Relaxed structures: P63/mmc V2AlC(0001) on I4/m Ga2Te5(121)

19 cells of V2AlC(0001) on 2 of Ga2Te5(121), with [7-5-20] along [10-1]; the film is strained by +2.6% and −0.9% in the plane and −0.5% along its normal. The learned potential PET-MAD placed the film on the substrate, for up to three pairs of terminations. DFT then relaxed up to 6 Å on each side of the interface, with the rest of the substrate held and the rest of the film rigid, and the same atoms of each slab alone.

The interface (38 Al, 38 C, 28 Ga, 70 Te and 76 V atoms), relaxed in r2SCAN+rVV10:
250
Lattice="1.2965 10.4716 0 -13.2511 0 0 0 0 46.08" pbc="T T F"
Te -9.14 6.015 6.554
Te -2.514 6.015 6.554
Te -10.438 0.033 6.983
Te -3.813 0.033 6.983
Te -11.877 3.421 7.119
Te -5.251 3.421 7.119
Te -7.57 1.814 7.307
Te -0.944 1.814 7.307
Ga -6.758 5.465 7.263
Ga -0.133 5.465 7.263
Te -5.689 7.822 7.644
Te 0.937 7.822 7.644
Ga -8.348 8.168 7.799
Ga -1.722 8.168 7.799
Ga -11.157 0.232 9.454
Ga -4.531 0.232 9.454
Te -7.208 0.561 9.774
Te -0.582 0.561 9.774
Te -7.353 4.985 10.212
Te -0.727 4.985 10.212
Te -11.472 6.803 10.371
Te -4.846 6.803 10.371
Te -8.983 8.408 10.414
Te -2.358 8.408 10.414
Te -10.415 2.398 10.8
Te -3.79 2.398 10.8
Ga -6.386 2.735 11.12
Ga 0.24 2.735 11.12
Ga -8.162 5.203 12.709
Ga -1.536 5.203 12.709
Te -10.773 5.513 13.011
Te -4.148 5.513 13.011
Te -10.9 9.957 13.374
Te -4.274 9.957 13.374
Te -9.698 1.201 13.503
Te -3.073 1.201 13.503
Te -7.2 2.916 13.632
Te -0.575 2.916 13.632
Te -7.327 7.36 13.995
Te -0.702 7.36 13.995
Ga -9.938 7.67 14.297
Ga -3.313 7.67 14.297
Ga -11.715 10.138 15.886
Ga -5.089 10.138 15.886
Te -7.7 10.449 16.188
Te -1.075 10.449 16.188
Te -9.123 4.421 16.551
Te -2.498 4.421 16.551
Te -6.626 6.136 16.68
Te 0 6.136 16.68
Te -10.753 7.851 16.809
Te -4.128 7.851 16.809
Te -12.176 1.824 17.173
Te -5.551 1.824 17.173
Ga -8.162 2.135 17.475
Ga -1.536 2.135 17.475
Ga -9.938 4.602 19.063
Ga -3.313 4.602 19.063
Te -12.55 4.913 19.365
Te -5.924 4.913 19.365
Te -6.051 9.357 19.729
Te 0.575 9.357 19.729
Te -11.475 0.6 19.858
Te -4.849 0.6 19.858
Te -8.977 2.316 19.987
Te -2.351 2.316 19.987
Te -9.103 6.76 20.35
Te -2.478 6.76 20.35
Ga -11.715 7.07 20.652
Ga -5.089 7.07 20.652
Ga -6.987 9.569 22.184
Ga -0.248 9.567 22.266
Te -9.599 9.797 22.518
Te -2.895 9.736 22.58
Te -10.986 4.01 22.765
Te -2.419 5.178 22.804
Te -12.215 7.411 23.225
Te -5.742 7.443 23.219
Ga -10.102 1.691 23.266
Te -7.59 1.188 23.514
Te -0.842 1.282 23.54
Ga -3.39 1.434 23.806
Te -4.977 3.48 23.93
Ga 0.029 4.982 23.913
Te -7.902 5.835 23.88
Ga 0.235 4.817 26.439
Te -11.465 2.297 26.467
Te -8.181 2.722 26.456
Ga -5.429 3.383 26.523
Te -2.363 3.917 26.488
Te -10.258 5.635 26.482
Ga -7.264 5.813 26.47
Te -4.358 6.477 26.477
Te -0.564 7.712 26.535
Te -7.944 8.889 26.489
Te -4.914 9.734 26.518
Te -3.35 0.756 26.583
Te -11.185 9.794 26.555
V -3.864 2.835 28.513
V -11.454 4.057 28.524
V -8.603 4.599 28.508
V -5.701 5.172 28.529
V -4.938 0.119 28.639
V -12.494 1.217 28.61
V -9.617 1.844 28.55
V -6.762 2.365 28.615
V -2.88 5.663 28.57
V -7.558 7.364 28.647
V -4.664 7.922 28.634
V -9.379 9.48 28.634
V -6.514 10.001 28.604
V -2.041 0.685 28.735
V -1.026 3.466 28.651
V 0.001 6.255 28.689
V -10.416 6.811 28.728
V -1.805 8.446 28.698
V 0.969 8.916 28.666
C -9.867 3.466 29.64
C -7.008 4.027 29.638
C -4.147 4.561 29.642
C -10.91 0.711 29.664
C -8.055 1.254 29.668
C -5.193 1.807 29.69
C -2.323 2.351 29.728
C -12.711 2.911 29.706
C -1.297 5.109 29.712
C -11.685 5.676 29.741
C -8.834 6.235 29.714
C -5.973 6.784 29.698
C -3.125 7.324 29.717
C -0.504 0.128 29.779
C -0.3 7.865 29.831
C -10.673 8.437 29.782
C -7.806 8.972 29.784
C -4.953 9.534 29.777
C -2.073 10.085 29.784
V -9.356 0.192 30.802
V -6.501 0.732 30.832
V -3.643 1.286 30.847
V -11.148 2.364 30.798
V -8.311 2.922 30.791
V -5.426 3.48 30.776
V -2.603 4.011 30.813
V 0.293 4.553 30.826
V -10.111 5.087 30.817
V -7.266 5.645 30.795
V -4.419 6.211 30.818
V -10.897 10.085 30.849
V -0.751 1.814 30.851
V -1.591 6.734 30.857
V -11.954 7.32 30.889
V -9.088 7.881 30.876
V -6.232 8.414 30.855
V -3.382 8.98 30.864
V -0.52 9.525 30.9
Al -4.905 0.165 32.981
Al -2.047 0.716 32.981
Al -12.44 1.267 32.981
Al -9.582 1.818 32.981
Al -6.724 2.369 32.981
Al -3.866 2.92 32.981
Al -1.008 3.471 32.981
Al -11.402 4.022 32.981
Al -8.544 4.574 32.981
Al -5.686 5.125 32.981
Al -2.828 5.676 32.981
Al 0.03 6.227 32.981
Al -10.363 6.778 32.981
Al -7.505 7.329 32.981
Al -4.647 7.88 32.981
Al -1.789 8.431 32.981
Al 1.069 8.983 32.981
Al -9.324 9.534 32.981
Al -6.466 10.085 32.981
V -9.336 0.162 35.123
V -6.478 0.713 35.123
V -3.62 1.264 35.123
V -0.762 1.815 35.123
V -11.155 2.367 35.123
V -8.298 2.918 35.123
V -5.44 3.469 35.123
V -2.582 4.02 35.123
V 0.276 4.571 35.123
V -10.117 5.122 35.123
V -7.259 5.673 35.123
V -4.401 6.225 35.123
V -1.543 6.776 35.123
V -11.936 7.327 35.123
V -9.078 7.878 35.123
V -6.22 8.429 35.123
V -3.362 8.98 35.123
V -0.504 9.531 35.123
V -10.898 10.082 35.123
C -0.506 0.163 36.244
C -10.899 0.714 36.244
C -8.041 1.265 36.244
C -5.183 1.816 36.244
C -2.325 2.367 36.244
C -12.719 2.919 36.244
C -9.861 3.47 36.244
C -7.003 4.021 36.244
C -4.145 4.572 36.244
C -1.287 5.123 36.244
C -11.68 5.674 36.244
C -8.822 6.225 36.244
C -5.964 6.777 36.244
C -3.106 7.328 36.244
C -0.248 7.879 36.244
C -10.641 8.43 36.244
C -7.783 8.981 36.244
C -4.925 9.532 36.244
C -2.067 10.083 36.244
V -4.926 0.16 37.358
V -2.068 0.711 37.358
V -12.461 1.262 37.358
V -9.603 1.814 37.358
V -6.745 2.365 37.358
V -3.887 2.916 37.358
V -1.03 3.467 37.358
V -11.423 4.018 37.358
V -8.565 4.569 37.358
V -5.707 5.12 37.358
V -2.849 5.672 37.358
V 0.009 6.223 37.358
V -10.384 6.774 37.358
V -7.526 7.325 37.358
V -4.668 7.876 37.358
V -1.81 8.427 37.358
V 1.048 8.978 37.358
V -9.345 9.53 37.358
V -6.487 10.081 37.358
Al -9.349 0.16 39.556
Al -6.491 0.711 39.556
Al -3.633 1.262 39.556
Al -0.775 1.813 39.556
Al -11.168 2.365 39.556
Al -8.31 2.916 39.556
Al -5.452 3.467 39.556
Al -2.595 4.018 39.556
Al 0.263 4.569 39.556
Al -10.13 5.12 39.556
Al -7.272 5.671 39.556
Al -4.414 6.222 39.556
Al -1.556 6.774 39.556
Al -11.949 7.325 39.556
Al -9.091 7.876 39.556
Al -6.233 8.427 39.556
Al -3.375 8.978 39.556
Al -0.517 9.529 39.556
Al -10.91 10.08 39.556

The strained slab of P63/mmc V2AlC(0001) alone (38 Al, 38 C and 76 V atoms), relaxed in r2SCAN+rVV10:
152
Lattice="1.2965 10.4716 0 -13.2511 0 0 0 0 24" pbc="T T F"
V -4.948 0.143 6.544
V -2.09 0.694 6.544
V -12.483 1.245 6.544
V -9.626 1.796 6.544
V -6.768 2.347 6.544
V -3.91 2.898 6.544
V -1.052 3.45 6.544
V -11.445 4.001 6.544
V -8.587 4.552 6.544
V -5.729 5.103 6.544
V -2.871 5.654 6.544
V -0.013 6.205 6.544
V -10.406 6.756 6.544
V -7.548 7.308 6.544
V -4.69 7.859 6.544
V -1.832 8.41 6.544
V 1.026 8.961 6.544
V -9.368 9.512 6.544
V -6.51 10.063 6.544
C -0.522 0.147 7.572
C -10.915 0.698 7.572
C -8.057 1.249 7.572
C -5.199 1.8 7.572
C -2.341 2.351 7.572
C -12.735 2.902 7.572
C -9.877 3.453 7.572
C -7.019 4.005 7.572
C -4.161 4.556 7.572
C -1.303 5.107 7.572
C -11.696 5.658 7.572
C -8.838 6.209 7.572
C -5.98 6.76 7.572
C -3.122 7.311 7.572
C -0.264 7.863 7.572
C -10.657 8.414 7.572
C -7.799 8.965 7.572
C -4.942 9.516 7.572
C -2.084 10.067 7.572
V -9.353 0.148 8.716
V -6.495 0.699 8.716
V -3.637 1.25 8.716
V -0.779 1.802 8.716
V -11.172 2.353 8.716
V -8.314 2.904 8.716
V -5.456 3.455 8.716
V -2.598 4.006 8.716
V 0.26 4.557 8.716
V -10.133 5.109 8.716
V -7.275 5.66 8.716
V -4.417 6.211 8.716
V -1.559 6.762 8.716
V -11.953 7.313 8.716
V -9.095 7.864 8.716
V -6.237 8.415 8.716
V -3.379 8.966 8.716
V -0.521 9.518 8.716
V -10.914 10.069 8.716
Al -4.913 0.152 10.873
Al -2.055 0.704 10.873
Al -12.448 1.255 10.873
Al -9.59 1.806 10.873
Al -6.732 2.357 10.873
Al -3.874 2.908 10.873
Al -1.016 3.459 10.873
Al -11.41 4.01 10.873
Al -8.552 4.562 10.873
Al -5.694 5.113 10.873
Al -2.836 5.664 10.873
Al 0.022 6.215 10.873
Al -10.371 6.766 10.873
Al -7.513 7.317 10.873
Al -4.655 7.868 10.873
Al -1.797 8.419 10.873
Al 1.061 8.971 10.873
Al -9.332 9.522 10.873
Al -6.474 10.073 10.873
V -9.344 0.15 13.014
V -6.486 0.701 13.014
V -3.628 1.252 13.014
V -0.77 1.803 13.014
V -11.163 2.355 13.014
V -8.306 2.906 13.014
V -5.447 3.457 13.014
V -2.59 4.008 13.014
V 0.268 4.559 13.014
V -10.125 5.11 13.014
V -7.267 5.661 13.014
V -4.409 6.213 13.014
V -1.551 6.764 13.014
V -11.944 7.315 13.014
V -9.086 7.866 13.014
V -6.228 8.417 13.014
V -3.37 8.968 13.014
V -0.512 9.519 13.014
V -10.905 10.07 13.014
C -0.514 0.151 14.135
C -10.907 0.702 14.135
C -8.049 1.253 14.135
C -5.191 1.804 14.135
C -2.333 2.355 14.135
C -12.726 2.906 14.135
C -9.868 3.458 14.135
C -7.011 4.009 14.135
C -4.153 4.56 14.135
C -1.295 5.111 14.135
C -11.688 5.662 14.135
C -8.83 6.213 14.135
C -5.972 6.764 14.135
C -3.114 7.316 14.135
C -0.256 7.867 14.135
C -10.649 8.418 14.135
C -7.791 8.969 14.135
C -4.933 9.52 14.135
C -2.075 10.071 14.135
V -4.934 0.148 15.249
V -2.076 0.699 15.249
V -12.469 1.25 15.249
V -9.611 1.802 15.249
V -6.753 2.353 15.249
V -3.895 2.904 15.249
V -1.037 3.455 15.249
V -11.431 4.006 15.249
V -8.573 4.557 15.249
V -5.715 5.109 15.249
V -2.857 5.66 15.249
V 0.001 6.211 15.249
V -10.392 6.762 15.249
V -7.534 7.313 15.249
V -4.676 7.864 15.249
V -1.818 8.415 15.249
V 1.04 8.966 15.249
V -9.353 9.518 15.249
V -6.495 10.069 15.249
Al -9.357 0.148 17.447
Al -6.499 0.699 17.447
Al -3.641 1.25 17.447
Al -0.783 1.801 17.447
Al -11.176 2.353 17.447
Al -8.318 2.904 17.447
Al -5.46 3.455 17.447
Al -2.602 4.006 17.447
Al 0.256 4.557 17.447
Al -10.138 5.108 17.447
Al -7.28 5.659 17.447
Al -4.422 6.21 17.447
Al -1.564 6.762 17.447
Al -11.957 7.313 17.447
Al -9.099 7.864 17.447
Al -6.241 8.415 17.447
Al -3.383 8.966 17.447
Al -0.525 9.517 17.447
Al -10.918 10.068 17.447
